Relaxed structures: Fm-3m ScSb(100) on F-43m BeSe(110)

9 cells of ScSb(100) on 8 of BeSe(110), with [02-1] along [1-1-2]; the film is strained by +1.4% and −4.4% in the plane and +0.9% along its normal. The learned potential PET-MAD placed the film on the substrate, for up to three pairs of terminations. DFT then relaxed up to 6 Å on each side of the interface, with the rest of the substrate held and the rest of the film rigid, and the same atoms of each slab alone.

The interface (80 Be, 36 Sb, 36 Sc and 80 Se atoms), relaxed in r2SCAN+rVV10:
232
Lattice="7.291 10.311 0 -7.291 10.311 0 0 0 43.2" pbc="T T F"
Se 0.002 1.208 7.112
Se -3.643 6.363 7.112
Se 0.002 6.363 7.112
Se 3.648 6.363 7.112
Se -3.643 11.519 7.112
Se 0.002 11.519 7.112
Se 3.648 11.519 7.112
Se 0.002 16.674 7.112
Be -1.821 7.365 7.659
Be 1.825 7.365 7.659
Be -5.466 12.52 7.659
Be -1.821 12.52 7.659
Be 1.825 12.52 7.659
Be 5.47 12.52 7.659
Be -1.821 17.676 7.659
Be 1.825 17.676 7.659
Be 0.003 0.011 8.989
Be -3.643 5.167 8.989
Be 0.003 5.167 8.989
Be 3.648 5.167 8.989
Be -3.643 10.322 8.989
Be 0.003 10.322 8.989
Be 3.648 10.322 8.989
Be 0.003 15.478 8.989
Se -1.821 3.871 9.052
Se 1.824 3.871 9.052
Se -5.467 9.027 9.052
Se -1.821 9.027 9.052
Se 1.824 9.027 9.052
Se 5.47 9.027 9.052
Se -1.821 14.182 9.052
Se 1.824 14.182 9.052
Se 0.001 1.28 10.859
Se -3.645 6.436 10.859
Se 0.001 6.436 10.859
Se 3.646 6.436 10.859
Be -1.821 7.729 10.881
Be 1.824 7.729 10.881
Se -3.645 11.591 10.859
Se 0.001 11.591 10.859
Se 3.646 11.591 10.859
Be -5.467 12.884 10.881
Be -1.821 12.884 10.881
Be 1.824 12.884 10.881
Be 5.47 12.884 10.881
Se 0.001 16.747 10.859
Be -1.821 18.04 10.881
Be 1.824 18.04 10.881
Be 0 0 12.68
Se -1.823 3.867 12.68
Se 1.823 3.867 12.68
Be -3.646 5.155 12.68
Be 0 5.155 12.68
Be 3.645 5.155 12.68
Se -5.468 9.022 12.68
Se -1.823 9.022 12.68
Se 1.823 9.022 12.68
Se 5.468 9.022 12.68
Be -3.646 10.311 12.68
Be 0 10.311 12.68
Be 3.645 10.311 12.68
Se -1.823 14.178 12.68
Se 1.823 14.178 12.68
Be 0 15.466 12.68
Se 0 1.289 14.503
Be -1.823 2.578 14.503
Be 1.823 2.578 14.503
Se -3.645 6.444 14.503
Se 0 6.444 14.503
Se 3.645 6.444 14.503
Be -5.468 7.733 14.503
Be -1.823 7.733 14.503
Be 1.823 7.733 14.503
Be 5.468 7.733 14.503
Se -3.645 11.6 14.503
Se 0 11.6 14.503
Se 3.646 11.6 14.503
Be -1.823 12.889 14.503
Be 1.823 12.889 14.503
Se 0 16.755 14.503
Be 0 0 16.326
Se -1.823 3.867 16.326
Se 1.823 3.867 16.326
Be -3.646 5.155 16.326
Be 0 5.155 16.326
Be 3.645 5.155 16.326
Se -5.468 9.022 16.326
Se -1.823 9.022 16.326
Se 1.823 9.022 16.326
Se 5.468 9.022 16.326
Be -3.646 10.311 16.326
Be 0 10.311 16.326
Be 3.645 10.311 16.326
Se -1.823 14.178 16.326
Se 1.823 14.178 16.326
Be 0 15.466 16.326
Se 0 1.289 18.148
Be -1.823 2.578 18.148
Be 1.823 2.578 18.148
Se -3.645 6.444 18.148
Se 0 6.444 18.148
Se 3.645 6.444 18.148
Be -5.468 7.733 18.148
Be -1.823 7.733 18.148
Be 1.823 7.733 18.148
Be 5.468 7.733 18.148
Se -3.645 11.6 18.148
Se 0 11.6 18.148
Se 3.646 11.6 18.148
Be -1.823 12.889 18.148
Be 1.823 12.889 18.148
Se 0 16.755 18.148
Be -7.288 10.307 19.947
Be 3.644 10.303 19.944
Se 1.826 14.176 19.949
Be -0.003 15.456 19.939
Se -1.82 3.858 19.981
Se 1.82 3.856 19.974
Be 3.641 5.149 19.953
Be -3.639 5.155 19.953
Be -0.001 5.154 19.959
Se -5.463 9.019 19.964
Se -1.825 9.009 19.993
Se 1.818 9.014 19.959
Se 5.468 9.019 19.957
Be -3.642 10.312 19.963
Be -0.007 10.303 19.951
Se -1.828 14.168 19.969
Se -0.001 16.771 21.747
Se 0 1.294 21.782
Be 1.821 2.593 21.843
Se -0.003 6.448 21.802
Se -3.639 6.454 21.794
Se 3.641 6.457 21.775
Be 5.465 7.736 21.799
Be 1.823 7.752 21.818
Se -3.643 11.609 21.81
Se -0.005 11.614 21.767
Se 3.645 11.612 21.762
Be -1.814 12.905 21.836
Be 1.817 12.9 21.789
Be 5.464 12.88 21.838
Be 1.816 18.052 21.814
Be -1.814 7.739 21.873
Be -0.018 4.819 23.231
Be 0.003 10.03 23.232
Be 3.662 9.997 23.19
Be 3.644 15.115 23.194
Be -3.635 15.177 23.244
Be 0.003 15.163 23.17
Be -0.013 20.263 23.168
Be -3.65 9.984 23.253
Se 1.808 14.103 23.635
Se -1.839 3.755 23.732
Se 1.827 3.824 23.704
Se -5.484 8.936 23.683
Se 5.459 8.915 23.667
Se 1.832 8.989 23.655
Se -1.802 14.129 23.694
Se -1.803 8.969 23.76
Sb -0.859 11.563 26.943
Sb 0.754 2.357 27.028
Sb -1.676 5.85 26.975
Sb 4.789 10.435 27.013
Sb -3.311 15.017 27.046
Sb -0.049 17.267 26.959
Sb 1.56 8.095 27.094
Sb -4.109 9.287 27.084
Sb 2.379 13.851 27.114
Sc -2.076 2.984 27.195
Sc -1.282 8.702 27.187
Sc 1.157 5.24 27.299
Sc -4.512 6.406 27.318
Sc 4.404 7.564 27.274
Sc -6.944 9.824 27.299
Sc 1.964 10.978 27.309
Sc -3.702 12.141 27.314
Sc -0.469 14.416 27.265
Sc 0.743 2.384 30.027
Sc -1.677 5.835 30.01
Sc -4.1 9.274 30.046
Sc 4.801 10.426 30.024
Sc -0.866 11.551 30.004
Sc -3.298 15.007 30.034
Sc -0.061 17.276 30.01
Sb -2.078 2.974 30.112
Sb 4.404 7.559 30.14
Sc 1.557 8.115 30.051
Sb -1.272 8.696 30.109
Sb -6.95 9.828 30.149
Sc 2.379 13.85 30.058
Sb -0.467 14.416 30.135
Sb 1.151 5.246 30.15
Sb -4.512 6.41 30.157
Sb 1.964 10.983 30.155
Sb -3.698 12.141 30.155
Sb 0.751 2.393 32.985
Sb -1.679 5.83 32.985
Sb 1.562 8.122 32.985
Sb -4.109 9.267 32.985
Sb 4.802 10.413 32.985
Sb -0.869 11.559 32.985
Sb 2.372 13.85 32.985
Sb -3.299 14.996 32.985
Sb -0.059 17.287 32.985
Sc -2.083 2.965 33.081
Sc 1.157 5.256 33.081
Sc -4.514 6.402 33.081
Sc 4.397 7.548 33.081
Sc -1.273 8.693 33.081
Sc -6.944 9.839 33.081
Sc 1.967 10.985 33.081
Sc -3.704 12.13 33.081
Sc -0.463 14.422 33.081
Sc 0.752 2.399 35.82
Sc -1.678 5.836 35.82
Sc 1.562 8.127 35.82
Sc -4.109 9.273 35.82
Sc 4.803 10.418 35.82
Sc -0.868 11.564 35.82
Sc 2.372 13.855 35.82
Sc -3.299 15.001 35.82
Sc -0.058 17.292 35.82
Sb -2.082 2.969 36.15
Sb 1.159 5.261 36.15
Sb -4.512 6.406 36.15
Sb 4.399 7.552 36.15
Sb -1.272 8.697 36.15
Sb -6.942 9.843 36.15
Sb 1.969 10.989 36.15
Sb -3.702 12.134 36.15
Sb -0.462 14.426 36.15

The strained slab of Fm-3m ScSb(100) alone (36 Sb and 36 Sc atoms), relaxed in r2SCAN+rVV10:
72
Lattice="7.291 10.311 0 -7.291 10.311 0 0 0 22.4" pbc="T T F"
Sb 0.752 2.393 6.643
Sb -1.678 5.83 6.643
Sb 1.562 8.121 6.643
Sb -4.109 9.267 6.643
Sb 4.802 10.412 6.643
Sb -0.868 11.558 6.643
Sb 2.372 13.849 6.643
Sb -3.299 14.995 6.643
Sb -0.058 17.286 6.643
Sc -2.083 2.965 6.942
Sc 1.157 5.257 6.942
Sc -4.514 6.402 6.942
Sc 4.397 7.548 6.942
Sc -1.273 8.694 6.942
Sc -6.944 9.84 6.942
Sc 1.967 10.985 6.942
Sc -3.703 12.131 6.942
Sc -0.463 14.422 6.942
Sc 0.75 2.391 9.662
Sc -1.68 5.828 9.662
Sc 1.56 8.119 9.662
Sc -4.11 9.265 9.662
Sc 4.801 10.41 9.662
Sc -0.87 11.556 9.662
Sc 2.371 13.847 9.662
Sc -3.3 14.993 9.662
Sc -0.06 17.284 9.662
Sb -2.085 2.964 9.798
Sb 1.155 5.255 9.798
Sb -4.515 6.401 9.798
Sb 4.396 7.546 9.798
Sb -1.275 8.692 9.798
Sb -6.946 9.838 9.798
Sb 1.966 10.983 9.798
Sb -3.705 12.129 9.798
Sb -0.465 14.42 9.798
Sb 0.75 2.389 12.634
Sb -1.68 5.826 12.634
Sb 1.56 8.118 12.634
Sb -4.11 9.263 12.634
Sb 4.801 10.409 12.634
Sb -0.87 11.555 12.634
Sb 2.371 13.846 12.634
Sb -3.3 14.992 12.634
Sb -0.06 17.283 12.634
Sc -2.084 2.961 12.73
Sc 1.156 5.252 12.73
Sc -4.515 6.398 12.73
Sc 4.396 7.544 12.73
Sc -1.274 8.689 12.73
Sc -6.945 9.835 12.73
Sc 1.966 10.981 12.73
Sc -3.705 12.126 12.73
Sc -0.464 14.418 12.73
Sc 0.751 2.394 15.47
Sc -1.679 5.831 15.47
Sc 1.561 8.123 15.47
Sc -4.11 9.268 15.47
Sc 4.801 10.414 15.47
Sc -0.869 11.56 15.47
Sc 2.371 13.851 15.47
Sc -3.3 14.997 15.47
Sc -0.059 17.288 15.47
Sb -2.083 2.965 15.8
Sb 1.158 5.256 15.8
Sb -4.513 6.402 15.8
Sb 4.398 7.548 15.8
Sb -1.273 8.693 15.8
Sb -6.943 9.839 15.8
Sb 1.968 10.985 15.8
Sb -3.703 12.13 15.8
Sb -0.463 14.422 15.8
